Relaxed point defects in CsPt8Si8 (P4/m)

Each is one defect in a periodic cell, named by the atoms that it adds and removes. Nearby atoms may have rearranged, and its site needn't be the most stable one. Unless it was free, the lattice is the bulk crystal's, which may come from another functional.

One interstitial He atom (Cs4HePt32Si32), relaxed in r2SCAN with the lattice free:
69
Lattice="-8.4223 -8.4222 0 8.4222 0 -9.2023 16.8445 -16.8445 -18.4046" pbc="T T T"
Si 17.766 -21.994 -25.296
Pt 14.022 -23.713 -22.994
Si 15.826 -21.941 -22.995
Pt 15.29 -19.612 -22.994
Si 20.114 -15.827 -22.995
Pt 11.144 -23.775 -20.694
Pt 14.066 -18.282 -20.694
Si 17.773 -13.571 -20.694
Pt 9.915 -22.446 -18.392
Si 9.379 -20.114 -18.394
Pt 11.187 -18.338 -18.392
Si 13.519 -17.802 -18.394
Cs 16.816 -16.817 -18.409
Si 11.692 -15.827 -18.395
Pt 14.022 -15.291 -18.396
Si 15.826 -13.519 -18.395
Pt 15.29 -11.19 -18.396
Pt 6.925 -22.488 -16.094
Si 7.431 -20.064 -16.094
Pt 9.844 -19.559 -16.095
Si 11.639 -17.767 -16.094
Si 13.569 -15.854 -16.094
Pt 11.145 -15.348 -16.094
Si 9.357 -13.57 -16.094
Pt 14.065 -9.864 -16.094
Si 5.096 -17.807 -13.793
Cs 8.394 -16.817 -13.796
Pt 5.601 -15.297 -13.795
Pt 9.92 -14.022 -13.791
Si 7.409 -13.52 -13.794
Si 9.384 -11.693 -13.793
Pt 6.874 -11.188 -13.795
Pt 11.189 -9.921 -13.791
Si 11.691 -7.41 -13.794
Si 3.217 -17.774 -11.492
Si 5.148 -15.861 -11.493
Pt 2.722 -15.353 -11.495
Pt 6.93 -14.066 -11.495
Si 7.438 -11.64 -11.493
Pt 9.859 -11.145 -11.492
Pt 5.643 -9.859 -11.495
Si 9.35 -5.149 -11.493
Pt 1.498 -14.022 -9.193
Si 0.961 -11.693 -9.193
Pt 2.766 -9.921 -9.193
Si 5.096 -9.385 -9.193
Cs 8.394 -8.395 -9.206
Si 3.269 -7.41 -9.192
Pt 5.6 -6.874 -9.189
Si 7.409 -5.098 -9.192
Pt 6.873 -2.766 -9.189
Pt -1.478 -14.075 -6.893
Si -0.978 -11.64 -6.891
Pt 1.44 -11.146 -6.892
Si 3.219 -9.358 -6.891
Si 5.149 -7.445 -6.891
Pt 2.714 -6.945 -6.893
Pt 5.652 -1.423 -6.893
He 4.183 -4.184 -6.729
Si -3.326 -9.38 -4.592
Cs -0.028 -8.395 -4.594
Pt 1.491 -5.602 -4.592
Si 0.956 -3.27 -4.592
Pt 2.764 -1.492 -4.592
Si -5.205 -9.351 -2.291
Si -3.274 -7.438 -2.29
Pt -1.493 -5.644 -2.289
Si -0.985 -3.218 -2.29
Pt 1.436 -2.723 -2.293
